Relaxed structures from a DFT study of one Y atom on free-standing monolayer h-BN with a four-atom hole (one N and its three neighbours) whose 6 rim atoms each carry one H

They can include metastable forms and reference structures, such as a clean host or a free molecule. Learned potentials proposed many of the starting structures, and made any amorphous part.

A slab (B33H6N35Y, net moment 1 μB), relaxed in r2SCAN+rVV10:
75
Lattice="14.9964 0 0 -7.4982 12.9873 0 0 0 14" pbc="T T F"
H 1.228 1.422 5.065
N 1.23 2.336 5.487
H 13.692 1.289 5.577
N -1.285 2.278 5.77
B -0.033 2.971 5.753
B 2.486 2.939 5.855
N 3.722 2.186 6.022
N -0.022 4.377 6.06
N 2.486 4.364 6.078
B 1.232 5.084 6.119
N 4.99 0.02 6.217
B 6.24 0.742 6.217
B 3.751 0.757 6.229
N 6.231 2.185 6.227
B 4.98 2.908 6.153
B 12.478 2.907 6.157
N 4.984 4.349 6.23
B -1.272 5.076 6.212
B 3.733 5.073 6.224
N 1.231 6.517 6.242
N 7.485 0.018 6.253
B 8.734 0.737 6.343
B 7.485 2.904 6.323
N 12.477 4.35 6.264
N -1.27 6.513 6.302
N 3.73 6.51 6.343
B -0.02 7.234 6.281
B 2.479 7.231 6.325
N -0.021 8.674 6.301
B -1.267 9.394 6.308
B 1.228 9.394 6.341
N -3.735 10.82 6.342
N -1.26 10.837 6.264
N 1.227 10.836 6.339
B -2.5 11.558 6.272
B -0.014 11.561 6.276
N 8.736 2.18 6.364
N 11.253 2.167 6.403
B 9.995 2.894 6.392
N 7.482 4.346 6.386
N 9.983 4.341 6.405
B 6.231 5.068 6.378
B 11.232 5.065 6.39
B -2.517 7.227 6.384
N -2.515 8.668 6.369
N 2.473 8.669 6.394
B -3.759 9.382 6.432
H 7.921 11.3 6.449
N 9.973 0.012 6.46
H 1.676 0.51 6.517
B 8.732 5.065 6.451
N 6.228 6.507 6.518
N 11.229 6.507 6.454
B 4.974 7.225 6.494
B 9.981 7.225 6.548
B -4.969 11.538 6.468
B 2.467 11.556 6.474
N -4.952 12.982 6.49
B 11.217 0.731 6.635
N 8.727 6.51 6.555
B 7.474 7.233 6.633
N 4.962 8.658 6.641
N 9.982 8.67 6.587
B 3.712 9.383 6.563
N -6.204 10.828 6.641
N 3.693 10.821 6.637
B 8.728 9.38 6.7
N 7.467 8.678 6.809
B 6.186 9.367 6.94
B 4.887 11.523 7.029
N 4.863 12.956 7.052
N 6.056 10.746 7.321
H 13.186 0.459 7.369
H 6.802 11.198 7.836
Y -5.512 12.222 8.935

A slab (B33H6N35Y, net moment 1 μB), relaxed in r2SCAN+rVV10:
75
Lattice="14.9964 0 0 -7.4982 12.9873 0 0 0 14" pbc="T T F"
H 1.112 1.679 5.407
H 1.944 0.109 5.602
H 13.61 1.583 5.739
H 8.036 11.105 6.125
N 1.204 2.337 6.206
N -4.941 12.874 6.409
N -1.27 2.269 6.516
B 2.501 2.926 6.531
B 3.757 0.7 6.614
N 3.74 2.158 6.564
B -0.023 3.015 6.557
N -6.158 10.71 6.635
B -4.939 11.451 6.695
B 4.994 2.877 6.806
N 6.247 2.159 6.929
N 2.505 4.336 6.852
N 5.001 4.319 6.932
N -2.504 12.984 6.901
B 6.25 0.717 6.974
B 12.497 2.899 7.006
N -0.001 4.376 6.97
B 1.261 5.071 6.993
B 3.757 5.05 6.969
N 7.502 -0.001 7.093
N 8.756 2.158 7.147
B 7.5 2.878 7.062
N 7.502 4.319 7.109
B 6.251 5.04 7.08
N 3.756 6.487 7.109
B 8.76 9.347 7.089
N -3.725 10.796 7.076
B -2.491 11.539 7.059
Y 0.071 0.301 7.21
B 8.757 0.716 7.153
N 11.278 2.148 7.219
B 10.011 2.874 7.203
N -2.49 4.328 7.195
N 10.006 4.317 7.234
B 8.752 5.04 7.209
B -1.248 5.068 7.163
N 1.26 6.499 7.157
N 6.253 6.482 7.193
B 0.009 7.218 7.249
B 2.51 7.215 7.168
B 5.005 7.207 7.195
N 2.506 8.654 7.238
B -3.737 9.362 7.237
B 1.257 9.379 7.249
N -1.244 10.825 7.185
N 1.255 10.823 7.232
B 0.006 11.544 7.168
B 11.253 5.044 7.289
N -1.242 6.499 7.292
N 8.752 6.483 7.265
B -2.493 7.212 7.345
B 7.501 7.211 7.258
B 10.003 7.202 7.325
N -4.988 8.642 7.272
N 5.002 8.644 7.316
N -2.489 8.653 7.325
N 0.007 8.66 7.274
N 7.502 8.661 7.297
B -1.243 9.381 7.27
B 3.754 9.369 7.311
B 2.505 11.539 7.292
N 2.512 12.985 7.265
B 11.257 0.714 7.418
N -3.741 6.484 7.361
N 3.746 10.812 7.38
B 6.247 9.362 7.488
B 4.963 11.501 7.719
N 4.952 12.955 7.823
N 6.169 10.749 7.87
H 6.955 11.182 8.396
H 12.997 0.381 8.592

A slab (B33H6N35Y, net moment 1 μB), relaxed in r2SCAN+rVV10:
75
Lattice="14.9964 0 0 -7.4982 12.9873 0 0 0 14" pbc="T T F"
H 1.269 1.4 5.47
H 13.609 1.515 5.47
H 8.259 11.094 5.822
N 1.258 2.327 5.903
N -1.25 2.205 6.232
B 0.011 2.953 6.208
B 2.515 2.92 6.298
N 3.753 2.171 6.45
N 2.516 4.345 6.546
N 5.024 0 6.579
B 3.774 0.726 6.583
B 6.268 0.724 6.619
N 6.263 2.17 6.644
B 5.007 2.891 6.585
N 0.009 4.343 6.578
B 1.264 5.059 6.62
N 7.515 0 6.692
B 12.513 2.874 6.674
N 5.014 4.336 6.675
B -1.238 5.048 6.734
B 3.763 5.056 6.685
N -6.228 10.841 6.718
N -1.233 10.818 6.729
B -2.474 11.545 6.693
B 0.011 11.543 6.74
B 8.758 0.72 6.8
N 8.765 2.163 6.816
B 7.511 2.889 6.758
N -2.485 4.315 6.795
N 7.512 4.332 6.824
B 6.26 5.055 6.812
N -1.241 6.487 6.816
N 1.259 6.494 6.751
N 3.76 6.495 6.815
B 0.008 7.21 6.791
B 2.507 7.21 6.818
N -2.489 8.65 6.837
N 0.006 8.652 6.804
B -1.241 9.376 6.789
B 1.252 9.373 6.842
N -3.715 10.811 6.763
N 1.252 10.817 6.833
B -4.946 11.537 6.769
N -4.932 12.964 6.787
N 11.284 2.141 6.91
B 10.019 2.877 6.872
N 10.013 4.322 6.887
B 11.263 5.044 6.894
B 8.759 5.053 6.899
N -3.739 6.489 6.937
N 6.259 6.499 6.94
B -2.489 7.209 6.873
B 5.004 7.214 6.939
N 2.5 8.65 6.894
B -3.735 9.373 6.85
Y 7.196 12.862 6.934
N 8.754 6.5 6.977
B 7.503 7.228 7.023
B 10.007 7.218 6.982
N -4.995 8.667 6.976
B 8.749 9.397 6.974
B 2.484 11.537 6.983
N 2.5 12.982 6.957
N 4.995 8.653 7.096
N 7.496 8.686 7.141
B 3.737 9.363 7.053
B 11.229 0.714 7.156
N 3.712 10.802 7.161
B 6.228 9.366 7.322
H 1.876 0.459 7.412
B 4.884 11.494 7.579
N 4.876 12.949 7.685
N 6.12 10.761 7.778
H 12.893 0.399 8.475
H 6.765 11.055 8.53

A slab (B33H6N35Y, net moment 1 μB), relaxed in r2SCAN+rVV10:
75
Lattice="14.9964 0 0 -7.4982 12.9873 0 0 0 14" pbc="T T F"
H 1.223 1.429 5.005
H 13.688 1.283 5.535
N 1.227 2.33 5.453
N -1.289 2.27 5.739
B -0.036 2.962 5.731
B 2.483 2.927 5.833
N 3.719 2.168 5.997
B 4.978 2.891 6.143
B 12.476 2.894 6.141
N 2.483 4.348 6.077
N -0.024 4.363 6.06
B 1.229 5.07 6.13
N 4.985 0.005 6.241
B 3.748 0.74 6.206
B 6.239 0.726 6.242
N 6.228 2.168 6.229
N 4.98 4.332 6.222
B -1.274 5.062 6.22
B 3.73 5.058 6.226
H 7.916 11.291 6.248
N 7.482 0.002 6.298
B 7.483 2.888 6.32
N 12.476 4.335 6.26
N -1.272 6.498 6.327
N 1.228 6.501 6.273
B -0.022 7.218 6.321
N -1.264 10.823 6.334
B -2.506 11.543 6.321
B -0.017 11.545 6.338
H 1.656 0.472 6.413
B 8.733 0.721 6.37
N 8.734 2.164 6.369
N 11.252 2.151 6.391
B 9.993 2.878 6.384
N 7.479 4.329 6.368
N 9.981 4.325 6.388
B 8.73 5.049 6.424
B 11.229 5.049 6.381
B 6.229 5.052 6.362
N 3.727 6.493 6.355
N 11.227 6.491 6.447
B -2.52 7.212 6.4
B 2.477 7.215 6.356
N -2.517 8.653 6.402
N -0.023 8.659 6.36
N 2.47 8.653 6.439
B -3.764 9.366 6.431
B -1.27 9.378 6.366
B 1.225 9.378 6.4
N -6.213 10.794 6.368
N -3.742 10.808 6.376
N 1.223 10.821 6.401
B -4.988 11.512 6.397
N 6.225 6.491 6.494
N 8.724 6.494 6.507
B 4.972 7.21 6.489
B 9.978 7.21 6.508
N 9.978 8.653 6.521
B 2.467 11.54 6.515
N -4.962 12.961 6.453
N 2.474 12.984 6.487
B 11.221 0.717 6.632
B 7.472 7.219 6.579
N 4.961 8.643 6.636
B 3.712 9.368 6.587
B 8.721 9.368 6.55
N 7.467 8.665 6.715
N 3.695 10.806 6.663
B 6.195 9.357 6.885
B 4.902 11.511 7.012
N 4.875 12.945 7.029
H 13.207 0.448 7.319
N 6.082 10.738 7.265
H 6.862 11.2 7.714
Y -5.374 12.773 8.995

A slab (B33H6N35Y, net moment 1 μB), relaxed in r2SCAN+rVV10:
75
Lattice="14.9964 0 0 -7.4982 12.9873 0 0 0 14" pbc="T T F"
H 1.165 1.64 5.45
H 1.725 0.247 6.11
H 13.679 1.302 6.177
N 1.204 2.285 6.229
N -1.311 2.288 6.383
B 2.492 2.925 6.542
B -0.057 2.959 6.494
H 7.963 11.191 6.453
N -4.928 12.862 6.504
B 3.785 0.676 6.587
N 3.723 2.131 6.591
N -6.173 10.701 6.639
N 2.497 4.351 6.746
B -4.958 11.433 6.702
B 4.989 2.861 6.809
B 12.468 2.887 6.847
N -2.481 12.946 6.777
B 6.255 0.69 6.895
N 6.235 2.137 6.894
N -0.015 4.343 6.86
N 4.987 4.301 6.91
B 3.745 5.046 6.907
B 1.243 5.056 6.881
B -2.485 11.505 6.932
B 7.489 2.858 7.019
N 12.484 4.318 7.042
B -1.265 5.043 7.03
B 6.238 5.023 7.049
B 8.747 9.325 7.026
N -3.723 10.764 6.952
N -0.001 12.961 7.021
B 8.746 0.695 7.095
N 8.74 2.138 7.084
N 11.254 2.133 7.091
B 9.997 2.855 7.106
N 7.486 4.3 7.067
N 9.989 4.3 7.125
B 8.737 5.021 7.134
N 1.244 6.481 7.053
N 3.746 6.477 7.058
B -0.006 7.195 7.137
B 2.495 7.197 7.103
N 10 8.618 7.15
B -3.743 9.331 7.103
N -1.246 10.793 7.067
B 0 11.518 7.085
B 11.237 5.026 7.155
N -1.255 6.474 7.157
N 6.24 6.464 7.156
N 8.738 6.464 7.185
N 11.242 6.464 7.228
B -2.504 7.186 7.205
B 4.993 7.193 7.164
B 7.488 7.192 7.206
B 9.992 7.18 7.211
N -2.496 8.624 7.183
N -0.004 8.635 7.177
N 2.491 8.633 7.196
B -1.251 9.352 7.15
B 1.244 9.356 7.186
N 1.242 10.798 7.174
N 2.49 12.963 7.21
B 11.239 0.698 7.314
N 4.988 8.628 7.292
N 7.491 8.642 7.251
B 3.737 9.351 7.289
B 2.488 11.519 7.251
B 6.234 9.347 7.441
N 3.723 10.789 7.358
B 4.95 11.501 7.616
N 4.914 12.932 7.649
N 6.155 10.742 7.765
H 13.258 0.434 7.915
H 6.985 11.231 8.074
Y 1.893 1.251 8.55
